Relaxed structures: amorphous SiO2/HfO2 with an oxide layer of 75% Mo and 25% Ac

Each slab has the added oxide between SiO2 below and HfO2 above. Learned potentials melted, quenched and relaxed it. DFT then relaxed only its middle, for up to 12 steps.

A slab (Ac2Hf24Mo6O117Si24), relaxed in r2SCAN:
173
Lattice="10.5 0 0 0 10.5 0 0 0 31" pbc="T T F"
O 9.397 2.346 5.469
O 0.727 4.237 5.502
O 8.346 4.826 5.476
O 1.41 1.772 5.938
Si 9.644 3.925 5.87
O 10.32 10.194 5.959
O 3.377 3.662 6.146
O 6.551 6.678 6.082
Si 10.37 1.303 6.255
Si 1.814 3.294 6.349
O 2.364 9.515 6.463
Si 7.235 5.285 6.592
O 6.019 4.172 6.737
O 4.699 8.564 6.688
Si 0.819 9.331 6.914
O 4.219 6.012 7.007
Si 4.443 4.417 7.13
Si 5.361 7.169 7.074
O 0.429 7.787 7.243
O 9.6 4.135 7.457
Si 3.451 9.07 7.592
O 9.992 1.498 7.836
O 1.483 3.366 7.947
O 7.773 5.666 8.102
O 2.749 7.837 8.429
O 0.869 9.965 8.414
Si 0.24 4.218 8.576
Si 1.226 7.245 8.591
O 5.928 7.349 8.602
O 4.053 10.207 8.595
O 4.112 3.984 8.654
O 0.948 5.666 8.687
O 8.283 8.194 8.948
Si 10.428 0.563 9.089
Si 7.391 6.855 9.099
O 9.023 0.018 9.687
O 6.416 9.923 9.78
O 0.513 7.867 9.909
Si 7.933 9.406 9.98
Si 4.808 9.876 10.017
O 10.262 3.887 10.052
Si 4.518 4.241 10.229
O 0.492 1.401 10.341
O 4.316 5.82 10.597
O 7.526 6.388 10.648
O 4.222 8.483 10.6
O 6.065 3.749 10.663
O 3.339 3.45 11.003
O 4.472 0.54 11.068
Si 10.314 2.672 11.114
O 8.678 2.495 11.427
Si 3.781 7.138 11.385
Si 0.647 7.64 11.485
O 8.055 8.806 11.495
O 2.154 7.03 11.674
Si 7.125 3.086 11.784
Si 8.154 7.231 11.916
O 9.778 6.88 12.025
O 0.989 3 12.238
O 0.573 9.104 12.256
Si 2.635 3.154 12.432
O 6.189 1.949 12.481
Si 4.803 1.065 12.559
O 4.523 7.263 12.803
O 7.569 4.164 12.927
O 3.438 1.853 13.008
O 7.181 6.939 13.191
O 3.012 4.374 13.44
O 5.099 10.381 13.609
Si 5.688 6.957 13.869
Mo 0.145 9.165 14.071
O 9.062 8.673 14.305
Mo 8.694 4.103 14.469
O 9.768 5.406 14.527
O 5.287 5.488 14.47
O 9.614 2.631 14.603
O 1.165 7.935 14.694
Si 3.865 4.726 14.79
O 0.312 0.288 14.913
O 5.563 8.117 15.025
O 3.082 9.89 15.204
Mo 4.785 9.825 15.446
O 4.058 3.418 15.746
O 2.951 5.653 15.768
O 7.668 4.166 15.908
O 5.587 0.769 16.068
Mo 0.104 1.41 16.448
O 1.188 2.818 16.502
Ac 2.268 7.698 16.946
O 9.036 1.738 17.047
O 10.323 8.187 16.988
Ac 6.184 2.886 17.23
O 7.955 6.761 17.203
Hf 2.637 4.123 17.284
O 4.372 9.308 17.286
O 0.825 0.359 17.663
O 1.359 5.538 17.89
Mo 8.912 7.921 17.979
O 7.923 9.413 17.987
O 4.458 4.641 18.05
O 2.26 3.406 19.186
O 2.288 8.785 19.281
Hf 4.225 9.692 19.282
O 6.752 1.649 19.374
O 6.742 4.281 19.448
O 4.592 7.637 19.447
O 9.433 6.661 19.494
O 9.832 9.181 19.584
O 2.924 0.808 19.673
O 9.622 4.168 19.702
O 9.813 1.219 19.751
Hf 4.868 5.573 19.771
Hf 1.093 5.053 19.878
O 6.129 9.746 19.918
Hf 1.014 10.407 19.915
Hf 8.039 10.482 19.889
O 2.858 5.947 20.043
O 6.77 6.598 19.96
Mo 8.116 5.19 20.258
O 4.566 3.745 20.822
Hf 2.887 2.43 21.011
Hf 6.226 2.504 21.127
Hf 2.779 7.688 21.136
Hf 9.852 2.57 21.208
Hf 9.842 7.914 21.233
Hf 6.024 8.147 21.213
O 8.012 8.904 21.317
O 1.099 3.662 21.376
O 4.184 9.127 21.384
O 8.006 3.802 21.523
O 0.878 6.443 21.504
O 1.061 9.01 21.456
O 1.087 1.195 21.57
O 8.024 1.213 21.632
O 4.635 1.37 21.641
O 8.397 6.261 21.72
O 4.663 6.521 21.721
O 2.816 2.362 23.29
O 6.316 2.364 23.291
O 9.81 2.366 23.292
O 2.815 7.614 23.302
O 6.317 7.616 23.304
O 9.808 7.618 23.305
O 2.818 5.089 23.494
O 6.319 5.089 23.496
O 9.818 5.091 23.498
O 2.817 10.335 23.488
O 6.318 10.336 23.491
O 9.817 10.338 23.491
Hf 1.067 0.951 23.773
Hf 4.569 0.951 23.773
Hf 8.067 0.954 23.776
Hf 1.068 6.204 23.788
Hf 4.57 6.202 23.787
Hf 8.067 6.207 23.791
Hf 2.818 3.613 24.876
Hf 6.319 3.613 24.879
Hf 9.818 3.615 24.88
Hf 2.817 8.869 24.883
Hf 6.318 8.868 24.885
Hf 9.816 8.87 24.886
O 1.067 2.321 25.244
O 4.567 2.32 25.245
O 8.066 2.321 25.251
O 1.071 4.761 25.31
O 4.568 4.76 25.309
O 8.069 4.762 25.311
O 1.065 7.574 25.258
O 4.566 7.574 25.259
O 8.065 7.575 25.266
O 1.069 10.016 25.304
O 4.566 10.016 25.305
O 8.068 10.018 25.307

A slab (Ac2Hf24Mo6O117Si24), relaxed in r2SCAN:
173
Lattice="10.5 0 0 0 10.5 0 0 0 31" pbc="T T F"
O 9.19 0.723 5.407
O 6.332 1.3 5.387
O 3.861 0.31 5.55
O 1.359 10.039 5.633
O 3.289 8.157 5.814
O 3.444 5.372 5.966
Si 7.74 1.018 6.161
Si 4.929 1.329 6.24
Si 2.856 9.693 6.196
Si 10.483 0.13 6.279
O 4.402 2.863 6.321
Si 3.821 6.833 6.593
O 5.456 6.79 6.61
Si 3.469 4.04 6.916
O 7.414 4.981 6.88
O 7.447 10.14 6.943
O 1.947 3.514 6.966
O 8.003 7.577 6.976
O 0.426 1.409 7.149
O 7.867 2.301 7.148
O 9.841 3.925 7.114
O 9.927 9.384 7.152
Si 6.879 6.454 7.305
Si 0.567 2.962 7.54
Si 8.284 3.799 7.575
Si 8.409 9.022 7.581
O 5.157 0.792 7.774
O 3.045 9.826 7.826
O 3.082 6.84 8.071
O 3.98 4.497 8.421
O 5.314 8.679 8.594
Si 4.472 10.071 8.6
O 6.716 6.516 8.924
O 0.556 2.949 9.158
O 8.104 3.951 9.167
Si 3.486 5.811 9.244
O 8.279 9.181 9.173
Si 5.741 7.562 9.703
O 2.777 1.98 10.151
O 2.29 5.28 10.159
O 4.509 6.639 10.207
O 4.23 10.339 10.168
Si 1.212 2.302 10.464
Si 7.749 4.221 10.703
Si 7.967 9.043 10.754
O 0.571 0.835 10.852
O 6.118 4.11 10.864
O 6.481 8.36 10.895
Si 3.619 0.986 11.118
O 8.475 5.574 11.183
O 9.008 8.028 11.414
O 8.112 10.397 11.645
O 4.845 1.816 11.733
O 8.338 3.107 11.748
O 1.275 3.441 11.665
Si 2.342 4.69 11.668
Si 5.214 3.377 12.007
O 1.222 8.666 12.011
Si 1.059 10.321 12.074
O 3.81 4.179 12.152
O 2.618 0.348 12.261
Si 8.736 6.705 12.326
O 2.025 5.998 12.559
Si 1.132 7.305 12.931
O 10.17 6.677 13.127
Si 8.726 0.05 13.176
O 10.379 0.082 13.161
Si 7.816 3.009 13.281
O 6.182 3.282 13.31
O 7.549 6.701 13.368
O 8.164 1.475 13.774
O 4.603 6.617 14.094
O 8.222 9.445 14.188
O 1.84 7.722 14.383
O 8.392 3.866 14.488
Mo 3.449 7.234 15.191
Ac 6.898 7.904 15.176
O 4.297 8.614 15.802
O 0.309 3.041 16.215
O 6.3 0.621 16.258
Ac 7.976 2.633 16.39
O 3.396 6.017 16.551
O 0.111 7.993 16.819
O 7.612 5.52 16.986
O 3.603 1.033 17.105
O 7.865 8.702 17.466
Mo 5.196 0.796 17.634
O 0.916 5.527 17.557
Mo 0.575 3.747 17.747
O 8.951 0.802 17.783
O 5.741 7.138 17.924
Mo 0.292 7.209 18.303
O 5.92 2.32 18.364
O 1.994 3.072 18.532
O 9.431 3.475 18.457
Hf 3.92 6.293 18.529
O 2.3 7.656 18.546
Mo 7.102 6.074 18.56
Mo 8.619 9.796 18.586
O 9.176 6.537 18.657
O 5.295 9.855 18.737
O 5.575 4.915 18.812
O 10.167 9.096 19.032
O 7.659 4.866 20.023
O 3.315 5.081 19.993
O 7.161 7.363 20.109
O 7.546 10.076 20.057
Hf 5.903 3.408 20.314
O 0.512 4.678 20.329
O 0.652 7.286 20.342
O 4.257 7.4 20.275
O 7.604 2.312 20.423
O 4.071 2.434 20.436
O 0.427 2.205 20.49
Hf 2.33 8.498 20.507
Hf 5.747 8.909 20.626
Hf 2.174 3.44 20.691
Hf 9.313 3.5 20.654
O 3.884 9.825 20.947
O 1.372 10.08 20.96
O 5.679 4.954 21.693
Hf 7.662 0.87 21.91
Hf 4.199 1.049 21.939
Hf 3.977 6.018 21.885
Hf 0.418 6.076 21.906
Hf 7.577 6.276 21.863
Hf 0.369 0.848 21.968
O 9.251 10.263 22.046
O 9.172 4.923 22.069
O 5.968 10.28 22.079
O 2.276 4.843 22.237
O 2.333 2.026 22.329
O 5.826 2.289 22.315
O 2.363 7.49 22.29
O 5.825 7.52 22.345
O 9.245 2.316 22.397
O 9.233 7.361 22.372
O 0.548 1.078 24.013
O 4.044 1.079 24.015
O 7.547 1.078 24.015
O 0.548 6.329 24.018
O 4.045 6.328 24.019
O 7.544 6.33 24.018
O 0.545 3.6 24.206
O 4.046 3.601 24.211
O 7.546 3.601 24.209
O 0.545 8.85 24.209
O 4.048 8.853 24.208
O 7.545 8.85 24.212
Hf 2.295 2.482 24.499
Hf 5.795 2.483 24.499
Hf 9.296 2.482 24.499
Hf 2.296 7.733 24.502
Hf 5.794 7.731 24.505
Hf 9.296 7.732 24.503
Hf 0.546 5.066 25.597
Hf 4.045 5.066 25.6
Hf 7.546 5.066 25.598
Hf 0.546 10.317 25.595
Hf 4.047 10.317 25.596
Hf 7.546 10.316 25.598
O 2.294 1.106 25.971
O 5.796 1.101 25.966
O 9.295 1.102 25.968
O 2.293 3.915 26.026
O 5.797 3.911 26.028
O 9.296 3.913 26.026
O 2.295 6.357 25.974
O 5.793 6.352 25.974
O 9.296 6.353 25.972
O 2.297 9.167 26.025
O 5.795 9.161 26.033
O 9.296 9.163 26.029

A slab (Ac2Hf24Mo6O117Si24), relaxed in r2SCAN:
173
Lattice="10.5 0 0 0 10.5 0 0 0 31" pbc="T T F"
O 3.067 4.83 5.45
O 4.667 7.1 5.519
O 5.625 4.54 5.57
O 2.52 8.545 5.646
O 5.421 1.825 5.831
O 1.335 2.779 5.86
O 0.708 10.421 5.903
Si 4.436 5.567 5.965
O 0.04 7.7 5.98
O 4.965 9.688 5.963
O 9.241 5.176 6.091
O 7.597 3.036 6.33
Si 4.02 8.399 6.255
O 3.071 0.876 6.352
Si 5.995 3.208 6.435
Si 1.106 8.886 6.363
Si 1.522 1.25 6.466
Si 2.011 4.146 6.492
Si 4.64 0.647 6.597
Si 10.241 6.297 6.758
O 1.077 5.396 6.946
Si 8.636 4.002 7.06
O 4.352 5.691 7.585
O 9.753 3.099 7.801
O 2.792 3.655 7.846
O 3.855 8.33 7.885
O 1.115 1.322 8.011
O 5.402 3.393 7.96
O 1.316 8.785 7.99
O 5.012 0.699 8.181
O 7.817 4.798 8.216
O 9.558 6.74 8.178
Si 4.153 4.334 8.444
Si 10.461 2.067 8.819
Si 2.661 8.774 8.907
Si 8.626 5.834 9.146
O 9.4 0.933 9.37
Si 4.11 0.847 9.534
O 3.175 2.152 9.692
O 3.086 10.103 9.657
O 3.964 4.949 9.915
O 2.595 7.486 9.863
O 0.675 2.731 10.158
O 9.427 4.857 10.154
O 7.919 6.845 10.222
Si 3.421 6.33 10.632
Si 8.886 0.205 10.742
O 4.964 1.053 10.859
Si 2.114 2.34 10.895
O 8.855 9.105 10.886
O 7.379 0.666 10.993
O 4.767 6.992 11.251
Si 8.389 7.678 11.555
O 1.889 0.969 11.721
O 2.283 5.866 11.655
Si 6.02 0.39 11.839
O 9.818 0.93 11.886
O 2.646 3.378 11.975
Ac 9.242 3.757 12.099
O 5.452 9.412 12.135
O 0.773 9.22 12.374
O 9.668 7.201 12.509
O 7.061 7.541 12.52
Si 5.44 7.821 12.464
Si 0.699 0.31 12.574
Si 2.116 4.695 12.766
O 6.25 1.177 13.231
O 0.598 4.449 13.178
O 7.059 4.273 13.326
Si 0.349 8.014 13.395
O 8.309 10.079 13.632
O 1.761 7.335 13.833
O 4.519 7.455 13.77
O 3.109 5.166 13.969
O 0.636 0.703 14.118
O 4.641 3.042 14.099
Si 3.167 6.732 14.419
Mo 7.225 0.346 14.699
Mo 6.106 3.609 14.655
O 10.27 8.607 14.783
O 6.025 9.706 15.214
O 7.111 2.238 15.356
O 3.249 1.026 15.629
Hf 10.391 10.356 15.732
O 5.698 4.88 15.945
O 3.229 6.804 16.032
O 8.357 0.062 16.238
O 10.469 1.873 16.35
O 0.401 4.512 16.847
O 3.787 9.238 17.134
O 1.36 10.182 17.068
Mo 3.087 0.481 17.191
O 7.991 5.1 17.282
Mo 0.271 3.043 17.645
O 8.989 7.896 17.569
Ac 6.495 9.328 17.651
O 4.912 0.998 17.764
Mo 6.387 5.083 17.752
O 5.517 6.86 17.889
Hf 3.357 7.38 17.913
O 2.05 2.06 18.012
O 1.351 7.575 18.248
O 5.901 3.459 18.264
O 9.087 2.761 18.409
Mo 10.143 7.486 18.793
O 7.046 0.503 19.538
O 0.803 3.676 19.475
O 9.934 5.894 19.495
O 4.186 8.553 19.502
Hf 5.239 1.813 19.606
O 3.691 6.006 19.616
O 3.395 0.603 19.723
O 6.788 5.538 19.663
O 7.022 8.361 19.911
O 0.096 1.009 19.996
Hf 8.627 1.821 20.093
O 9.806 8.671 20.09
Hf 1.962 2.085 20.204
Hf 5.445 7.101 20.236
O 3.853 3.133 20.252
O 6.779 2.8 20.619
O 1.809 8.757 21.139
Hf 0.138 4.745 21.216
Hf 3.545 9.653 21.196
O 9.088 3.364 21.288
Hf 3.352 4.817 21.268
Hf 6.857 9.796 21.298
Hf 0.278 9.972 21.327
Hf 7.326 4.58 21.357
O 5.299 0.611 21.563
O 8.703 0.338 21.699
O 1.771 3.46 21.684
O 1.734 5.961 21.743
O 1.9 0.704 21.812
O 5.318 5.625 21.764
O 8.846 5.841 21.825
O 5.257 8.484 21.769
O 0.058 4.692 23.419
O 3.555 4.69 23.42
O 7.055 4.691 23.418
O 0.056 9.942 23.417
O 3.555 9.94 23.418
O 7.056 9.941 23.415
O 0.058 1.969 23.611
O 3.557 1.968 23.612
O 7.056 1.968 23.611
O 0.057 7.219 23.612
O 3.556 7.217 23.615
O 7.058 7.218 23.611
Hf 1.806 0.855 23.902
Hf 5.306 0.855 23.901
Hf 8.807 0.856 23.9
Hf 1.806 6.104 23.904
Hf 5.306 6.104 23.903
Hf 8.807 6.105 23.902
Hf 0.057 3.44 25.001
Hf 3.557 3.44 25.003
Hf 7.057 3.44 25.002
Hf 0.057 8.692 25.002
Hf 3.558 8.691 25.002
Hf 7.057 8.691 24.999
O 1.808 2.293 25.426
O 5.307 2.295 25.426
O 8.806 2.293 25.425
O 1.804 4.735 25.378
O 5.306 4.736 25.377
O 8.806 4.734 25.375
O 1.807 7.544 25.427
O 5.308 7.546 25.425
O 8.807 7.544 25.427
O 1.804 9.986 25.375
O 5.307 9.986 25.375
O 8.805 9.985 25.372

A slab (Ac2Hf24Mo6O117Si24), relaxed in r2SCAN:
173
Lattice="10.5 0 0 0 10.5 0 0 0 31" pbc="T T F"
O 4.816 9.271 5.484
O 5.303 1.534 5.61
O 2.946 6.941 5.707
O 7.318 10.379 5.695
O 1.127 8.597 5.798
O 5.71 4.229 5.911
Si 5.718 0.02 6.058
O 1.994 0.681 6.127
O 5.503 6.865 6.192
Si 4.252 7.87 6.2
O 0.053 6.23 6.274
O 7.854 5.862 6.41
Si 1.434 7.113 6.393
O 9.991 10.393 6.401
Si 5.011 2.874 6.492
O 3.381 3.003 6.458
O 0.699 2.908 6.567
Si 1.025 9.971 6.626
Si 8.499 0.38 6.707
O 8.59 2.023 6.685
Si 6.28 5.552 6.698
Si 2.096 2.129 6.883
Si 9.253 5.872 7.242
Si 9.8 2.844 7.415
O 5.594 0.103 7.681
O 3.852 8.416 7.667
O 9.397 4.352 7.781
O 5.571 2.79 8.037
O 1.685 7.072 8.012
O 1.512 9.627 8.156
O 8.112 10.235 8.15
O 6.005 5.307 8.299
O 2.183 1.842 8.488
O 9.069 6.907 8.506
Si 2.499 8.381 8.548
O 10.091 1.973 8.751
Si 6.66 10.375 8.863
Si 5.738 3.947 9.176
Si 1.028 2.288 9.549
O 6.068 9.014 9.692
O 1.533 3.83 9.835
O 4.291 4.107 9.917
Si 9.412 7.463 10.03
O 2.809 8.341 10.097
O 7.247 0.673 10.192
O 6.889 3.558 10.174
O 9.006 9.024 10.236
O 0.466 7.304 10.44
Si 2.859 4.336 10.65
O 2.671 5.914 10.95
O 0.855 1.577 10.98
Si 1.942 7.332 11.038
Si 8.227 10.168 11.113
O 8.675 6.584 11.151
O 9.128 2.967 11.317
Si 6.001 8.555 11.271
Si 7.603 3.366 11.583
O 6.228 6.998 11.675
O 9.257 0.463 12.031
Si 10.12 1.846 12.032
O 4.586 8.955 11.972
O 2.866 3.58 12.084
O 7.169 9.372 12.057
O 7.527 4.739 12.42
Si 7.596 6.378 12.351
O 2.069 8.04 12.501
O 6.871 2.32 12.616
O 3.019 0.389 12.748
Mo 3.255 9.305 13.201
O 1.141 5.386 13.449
O 10.451 2.415 13.461
Mo 2.641 4.486 13.747
O 8.055 6.728 13.836
O 3.896 5.618 13.888
O 4.48 2.879 13.968
Mo 6.035 2.342 14.301
O 6.068 0.491 14.491
Ac 9.611 4.449 14.465
O 1.873 9.537 14.634
O 4.388 9.005 14.664
O 7.007 3.739 14.93
O 2.292 3.653 15.267
O 6.902 8.648 15.364
Si 5.684 9.667 15.39
O 9.813 7.685 15.548
O 10.039 0.174 15.987
Mo 8.203 7.416 15.989
O 2.557 6.186 16.219
Mo 1.222 10.191 16.155
O 5.71 2.286 16.343
O 10.268 3.098 16.37
O 8.109 5.65 16.367
O 5.55 6.212 16.429
O 1.977 1.12 16.789
O 5.256 10.24 16.867
Hf 6.334 4.349 16.976
O 7.655 0.593 17.157
Hf 9.336 1.657 17.329
Mo 3.906 6.246 17.259
Si 6.131 1.067 17.367
O 1.343 8.975 17.446
O 4.363 4.33 17.459
O 7.9 3.145 17.625
O 8.211 8.104 17.66
Ac 1.727 3.656 17.772
O 4.069 7.956 17.851
O 5.764 1.555 18.832
O 2.908 5.699 18.874
O 10.014 0.036 19.035
O 10.079 2.545 18.984
O 6.777 5.02 18.989
O 9.983 5.189 19.132
O 3.081 0.066 19.241
Hf 8.502 3.892 19.401
Hf 4.616 9.136 19.447
Hf 8.469 9.044 19.54
Hf 1.376 9.339 19.491
O 6.564 9.723 19.496
O 10.398 8.042 19.903
O 5.117 7.379 20.29
O 2.75 8.17 20.287
O 1.501 2.339 20.56
O 8.168 2.267 20.626
O 8.06 7.404 20.581
Hf 6.425 1.088 20.72
Hf 10.141 1.314 20.714
Hf 6.5 6.052 20.745
Hf 3.19 6.263 20.767
Hf 10 6.294 20.754
Hf 3.174 1.324 20.885
O 4.846 2.289 21.058
O 8.345 4.968 21.243
O 1.336 5.497 21.244
O 8.459 10.298 21.21
O 1.18 10.374 21.234
O 4.777 5.087 21.307
O 4.75 10.223 21.259
O 3.058 1.013 22.902
O 6.554 1.009 22.904
O 10.059 1.008 22.908
O 3.061 6.263 22.91
O 6.556 6.259 22.913
O 10.056 6.258 22.913
O 3.053 3.736 23.105
O 6.554 3.735 23.104
O 10.059 3.732 23.104
O 3.054 8.987 23.108
O 6.557 8.982 23.103
O 10.056 8.983 23.099
Hf 1.306 4.847 23.397
Hf 4.805 4.849 23.398
Hf 8.308 4.848 23.395
Hf 1.305 10.099 23.389
Hf 4.807 10.097 23.39
Hf 8.305 10.098 23.389
Hf 3.055 2.26 24.49
Hf 6.554 2.261 24.488
Hf 10.056 2.262 24.491
Hf 3.055 7.513 24.494
Hf 6.557 7.511 24.494
Hf 10.056 7.515 24.492
O 1.313 0.966 24.863
O 4.807 0.966 24.862
O 8.299 0.97 24.86
O 1.304 3.407 24.923
O 4.802 3.407 24.918
O 8.307 3.409 24.915
O 1.312 6.219 24.866
O 4.806 6.216 24.872
O 8.308 6.218 24.868
O 1.302 8.66 24.917
O 4.807 8.656 24.916
O 8.307 8.66 24.916

A slab (Ac2Hf24Mo6O117Si24), relaxed in r2SCAN:
173
Lattice="10.5 0 0 0 10.5 0 0 0 31" pbc="T T F"
O 3.835 1.949 5.459
O 5.42 7.312 5.457
O 4.566 9.791 5.541
O 7.179 9.641 5.619
O 4.214 4.76 5.706
O 2.009 0.063 5.892
O 0.617 8.298 5.949
O 2.869 7.014 5.996
Si 5.799 8.831 6.024
O 9.753 10.49 5.95
Si 3.579 0.453 6.102
O 0.619 5.64 6.085
Si 4.319 6.324 6.201
O 7.817 1.751 6.308
Si 3.627 3.347 6.304
Si 8.202 0.136 6.431
Si 0.658 9.84 6.447
O 2.006 3.444 6.482
Si 1.352 7.005 6.545
O 9.778 3.491 6.593
Si 0.667 4.243 6.915
Si 8.435 2.931 7.293
O 5.976 8.555 7.617
O 3.978 0.544 7.68
O 4.425 3.103 7.7
O 7.401 4.099 7.816
O 4.625 6.351 7.804
O 8.092 10.269 8.025
O 0.725 9.852 8.056
O 1.272 7.04 8.178
Si 4.677 1.736 8.539
O 0.771 4.534 8.513
Si 5.634 7.336 8.63
O 8.822 2.155 8.659
O 6.238 1.427 8.863
Si 7.788 0.97 9.074
O 6.863 6.361 9.079
Si 6.965 4.753 9.299
Si 1.086 5.887 9.296
O 2.839 9.19 9.623
Si 1.269 9.576 9.553
O 3.768 1.827 9.859
O 5.17 8.143 9.935
O 5.551 4.259 10.02
O 2.475 5.942 10.113
O 10.351 6.097 10.323
O 1.04 0.451 10.353
O 8.084 4.442 10.455
O 0.481 8.503 10.472
O 8.15 0.604 10.599
Si 4.002 8.921 10.73
Si 3.872 1.428 11.416
Si 0.161 7.242 11.432
O 4.388 10.356 11.439
Si 5.072 4.176 11.615
Si 2.842 6.354 11.649
O 3.536 7.814 11.815
Si 1.06 0.784 11.931
Si 8.669 1.269 11.995
O 4.806 2.612 12.027
O 3.839 5.141 12.045
O 10.224 1.675 12.129
Si 7.852 4.197 12.053
O 2.453 1.557 12.191
O 7.852 2.595 12.336
O 1.377 6.641 12.343
O 9.384 7.654 12.337
O 6.627 8.414 12.347
O 6.363 4.694 12.447
O 0.963 9.968 12.893
O 8.404 0.035 13.039
O 8.886 4.962 13.045
Mo 8.087 8.722 13.106
Si 1.191 9.735 14.505
O 2.665 4.396 14.714
O 7.882 8.274 14.75
O 2.792 9.739 14.761
Mo 8.848 5.007 14.963
O 0.461 8.444 15.105
O 0.549 0.574 15.227
O 8.765 3.334 15.402
O 3.202 1.693 15.488
O 7.402 5.682 15.533
O 8.263 0.494 15.73
O 5.242 3.619 15.74
Mo 3.481 3.419 15.841
O 10.176 5.853 15.798
Mo 3.757 10.291 16.289
O 5.426 0.492 16.356
Mo 9.8 0.559 16.614
O 4.363 8.68 16.627
Ac 6.968 2.403 16.995
Hf 0.107 7.582 16.961
Ac 6.837 8.873 17.072
O 9.952 2 17.504
O 3.015 3.818 17.543
O 10.299 9.572 17.466
O 2.822 0.198 17.698
O 1.763 7.347 17.851
O 8.753 7.433 17.961
O 7.943 0.313 18.17
O 8.365 4.042 18.339
O 4.274 2.014 19.458
O 4.178 5.716 19.457
O 6.652 8.66 19.46
O 4.11 9.087 19.51
O 6.866 2.354 19.616
Hf 3.052 3.872 19.581
Hf 2.824 7.397 19.641
O 1.79 2.183 19.687
O 1.706 5.445 19.679
O 6.892 5.574 19.749
O 1.671 9.175 19.754
Hf 2.957 0.328 19.876
Mo 7.972 3.967 20.032
Hf 8.159 7.368 19.969
Hf 8.27 0.561 20.092
O 10.245 0.426 20.246
O 10.143 7.301 20.361
O 9.09 2.509 20.718
O 9.203 5.04 20.825
O 8.736 9.182 20.808
Hf 5.418 2.105 21.146
Hf 5.446 9.016 21.108
Hf 0.276 9.124 21.138
Hf 0.537 2.053 21.197
Hf 0.574 5.703 21.237
Hf 5.368 5.666 21.159
O 4.279 3.866 21.259
O 4.355 0.318 21.367
O 4.303 7.379 21.369
O 6.859 0.451 21.582
O 1.684 0.391 21.71
O 1.437 3.854 21.699
O 6.788 3.864 21.651
O 6.873 7.303 21.681
O 1.697 7.375 21.663
O 0.407 2.11 23.332
O 5.653 2.126 23.331
O 0.411 5.613 23.333
O 5.656 5.615 23.331
O 0.404 9.118 23.326
O 5.655 9.113 23.324
O 2.932 2.119 23.53
O 8.181 2.119 23.526
O 2.935 5.617 23.527
O 8.187 5.613 23.52
O 2.932 9.118 23.519
O 8.178 9.115 23.53
Hf 1.816 0.367 23.813
Hf 7.069 0.367 23.812
Hf 1.819 3.868 23.818
Hf 7.065 3.868 23.816
Hf 1.819 7.368 23.81
Hf 7.068 7.362 23.812
Hf 4.403 2.119 24.917
Hf 9.653 2.115 24.914
Hf 4.404 5.618 24.916
Hf 9.652 5.613 24.913
Hf 4.402 9.117 24.907
Hf 9.655 9.114 24.912
O 0.446 0.362 25.286
O 3.255 0.366 25.338
O 5.695 0.369 25.279
O 8.506 0.368 25.34
O 0.446 3.863 25.288
O 3.255 3.871 25.347
O 5.697 3.87 25.291
O 8.505 3.868 25.342
O 0.446 7.369 25.28
O 3.255 7.371 25.337
O 5.696 7.368 25.283
O 8.506 7.36 25.34
